Relaxed structures: Ir(001) on Al2O3(01−12) (corundum structure)

The metal film is strained to fit the substrate, and the learned potential PET-MAD placed it. DFT then relaxed the substrate's upper half and the film's two nearest planes, with the rest of the film rigid.

The substrate's slab alone (36 Al and 54 O atoms), relaxed in r2SCAN+rVV10:
90
Lattice="0 5.1205 0 -14.2563 0 0 0 0 27.8378" pbc="T T F"
O -13.491 1.453 5.5
O -8.739 1.453 5.5
O -3.987 1.453 5.5
O -12.646 4.013 5.5
O -7.894 4.013 5.5
O -3.142 4.013 5.5
Al -12.015 0.559 5.905
Al -7.263 0.559 5.905
Al -2.511 0.559 5.905
Al -14.122 3.12 5.905
Al -9.37 3.12 5.905
Al -4.618 3.12 5.905
O -10.951 2.035 6.42
O -6.199 2.035 6.42
O -1.447 2.035 6.42
O -10.434 4.595 6.42
O -5.682 4.595 6.42
O -0.93 4.595 6.42
Al -9.52 0.916 7.186
Al -4.768 0.916 7.186
Al -0.016 0.916 7.186
Al -11.865 3.477 7.186
Al -7.113 3.477 7.186
Al -2.361 3.477 7.186
O -12.614 0.176 7.635
O -7.862 0.176 7.635
O -3.11 0.176 7.635
O -13.524 2.736 7.635
O -8.771 2.736 7.635
O -4.019 2.736 7.635
O -10.242 1.002 8.912
O -5.49 1.002 8.912
O -0.738 1.002 8.912
O -11.143 3.562 8.912
O -6.391 3.562 8.912
O -1.639 3.562 8.912
Al -11.883 0.23 9.304
Al -7.13 0.23 9.304
Al -2.378 0.23 9.304
Al -14.255 2.791 9.304
Al -9.502 2.791 9.304
Al -4.75 2.791 9.304
O -12.8 1.672 9.998
O -8.048 1.672 9.998
O -3.296 1.672 9.998
O -13.336 4.233 9.998
O -8.584 4.233 9.998
O -3.832 4.233 9.998
Al -14.255 0.554 10.691
Al -9.502 0.554 10.691
Al -4.75 0.554 10.691
Al -11.882 3.115 10.691
Al -7.13 3.115 10.691
Al -2.378 3.115 10.691
O -10.242 2.343 11.082
O -5.49 2.343 11.082
O -0.738 2.343 11.082
O -11.143 4.903 11.082
O -6.391 4.903 11.082
O -1.639 4.903 11.082
O -13.524 0.609 12.359
O -8.772 0.609 12.359
O -4.02 0.609 12.359
O -12.613 3.169 12.359
O -7.861 3.169 12.359
O -3.109 3.169 12.359
Al -9.52 2.429 12.808
Al -4.768 2.429 12.808
Al -0.016 2.429 12.808
Al -11.865 4.989 12.808
Al -7.113 4.989 12.808
Al -2.361 4.989 12.808
O -10.951 1.31 13.573
O -6.199 1.31 13.573
O -1.447 1.31 13.573
O -10.434 3.87 13.573
O -5.682 3.87 13.573
O -0.93 3.87 13.573
Al -14.122 0.226 14.088
Al -9.37 0.226 14.088
Al -4.618 0.226 14.088
Al -12.015 2.786 14.088
Al -7.263 2.786 14.088
Al -2.511 2.786 14.088
O -13.491 1.893 14.493
O -8.739 1.893 14.493
O -3.987 1.893 14.493
O -12.646 4.453 14.493
O -7.894 4.453 14.493
O -3.142 4.453 14.493

The strained film alone (40 Ir atoms), relaxed in r2SCAN+rVV10:
40
Lattice="0 5.1205 0 -14.2563 0 0 0 0 27.8378" pbc="T T F"
Ir -13.826 1.981 16.849
Ir -10.975 1.981 16.849
Ir -8.124 1.981 16.849
Ir -5.273 1.981 16.849
Ir -2.421 1.981 16.849
Ir -13.826 4.541 16.849
Ir -10.975 4.541 16.849
Ir -8.124 4.541 16.849
Ir -5.273 4.541 16.849
Ir -2.421 4.541 16.849
Ir -12.4 0.7 18.679
Ir -9.549 0.7 18.679
Ir -6.697 0.7 18.679
Ir -3.846 0.7 18.679
Ir -0.995 0.7 18.679
Ir -12.4 3.261 18.679
Ir -9.549 3.261 18.679
Ir -6.697 3.261 18.679
Ir -3.846 3.261 18.679
Ir -0.995 3.261 18.679
Ir -13.826 1.982 20.614
Ir -10.974 1.982 20.614
Ir -8.123 1.982 20.614
Ir -5.272 1.982 20.614
Ir -2.421 1.982 20.614
Ir -13.826 4.542 20.614
Ir -10.974 4.542 20.614
Ir -8.123 4.542 20.614
Ir -5.272 4.542 20.614
Ir -2.421 4.542 20.614
Ir -12.4 0.701 22.531
Ir -9.549 0.701 22.531
Ir -6.697 0.701 22.531
Ir -3.846 0.701 22.531
Ir -0.995 0.701 22.531
Ir -12.4 3.262 22.531
Ir -9.549 3.262 22.531
Ir -6.697 3.262 22.531
Ir -3.846 3.262 22.531
Ir -0.995 3.262 22.531
